Relaxed structures: GaAs/In0.3125Al0.5625Ga0.125As on GaAs(001)

Each layer is strained to the substrate's lattice, and an alloy is one quasirandom cell.

A superlattice of the two layers (Al13As48Ga26In9), relaxed in r2SCAN:
96
Lattice="7.9917 0 0 0 7.9917 0 0 0 34.7526" pbc="T T T"
Ga 0.019 4.011 0.682
Ga 3.978 4.012 0.72
Ga 0.02 7.976 0.724
Ga 3.977 7.976 0.737
As 1.989 4.012 2.134
As 6.003 3.997 2.092
As 5.997 7.99 2.112
As 1.995 7.974 2.155
Ga 1.995 2.001 3.528
Ga 5.997 2.001 3.515
Ga 5.997 5.99 3.518
Ga 1.995 5.988 3.558
As 3.999 2 4.929
As 7.988 1.999 4.932
As 4.005 5.99 4.94
As 7.982 5.991 4.943
Ga 3.999 0.001 6.341
Ga 7.988 0.001 6.341
Ga 3.999 3.993 6.343
Ga 7.988 3.993 6.342
As 1.995 0 7.748
As 1.996 3.995 7.745
As 5.995 3.993 7.749
As 5.996 0.001 7.752
Ga 1.993 2 9.154
Ga 5.997 2 9.154
Ga 1.994 5.99 9.155
Ga 5.996 5.99 9.155
As 3.997 2.001 10.549
As 7.988 2.007 10.569
As 3.996 5.989 10.553
As 7.989 5.984 10.573
Ga 3.998 0.002 11.946
Ga 7.985 0.002 11.962
Ga 3.998 3.992 11.961
Ga 7.987 3.993 12.001
As 2.003 0.006 13.345
As 5.984 0.002 13.367
As 2.02 3.987 13.384
As 5.969 3.993 13.404
Ga 2.017 1.979 14.783
Ga 5.967 1.981 14.803
Ga 2.017 6.01 14.753
Ga 5.968 6.01 14.796
As 0.006 1.994 16.146
As 0.019 5.997 16.118
As 3.982 1.901 16.245
As 3.967 6.09 16.215
In 0.037 4.008 17.756
In 3.961 4.008 17.758
In 0.031 7.979 17.767
Al 3.962 7.977 17.762
As 5.894 7.897 19.229
As 5.997 4.085 19.323
As 2.095 0.004 19.356
As 1.998 3.991 19.449
Al 2.011 1.981 20.814
In 5.981 1.973 20.79
Al 2.013 6.012 20.802
Al 5.982 6.013 20.755
As 4.023 5.999 22.206
As 7.969 6.021 22.187
As 0.087 1.989 22.311
As 3.905 1.995 22.331
Al 4.005 4.03 23.657
Ga 7.985 4.037 23.663
Al 4.006 7.961 23.666
Al 7.982 7.967 23.672
As 2.015 4.106 25.043
As 2.001 7.88 25.024
As 5.978 4.004 25.114
As 5.991 7.988 25.099
In 2.023 1.986 26.533
Ga 5.981 1.989 26.539
Al 2.015 6.007 26.538
Al 5.977 6.008 26.543
As 0.011 5.994 27.887
As 7.902 2.001 28.005
As 3.984 6.09 27.976
As 4.095 1.905 28.092
In 0.009 4.037 29.574
In 3.993 4.032 29.564
In 0.007 7.953 29.573
Al 3.997 7.955 29.558
As 5.892 7.863 31.065
As 2.104 7.989 31.121
As 2.003 3.994 31.228
As 5.994 4.114 31.173
Al 2.017 1.972 32.583
In 5.978 1.966 32.583
Al 2.017 6.016 32.586
Al 5.978 6.019 32.631
As 0.013 6.019 34.005
As 3.985 6.002 34.043
As 0.098 1.975 34.076
As 3.899 1.991 34.114
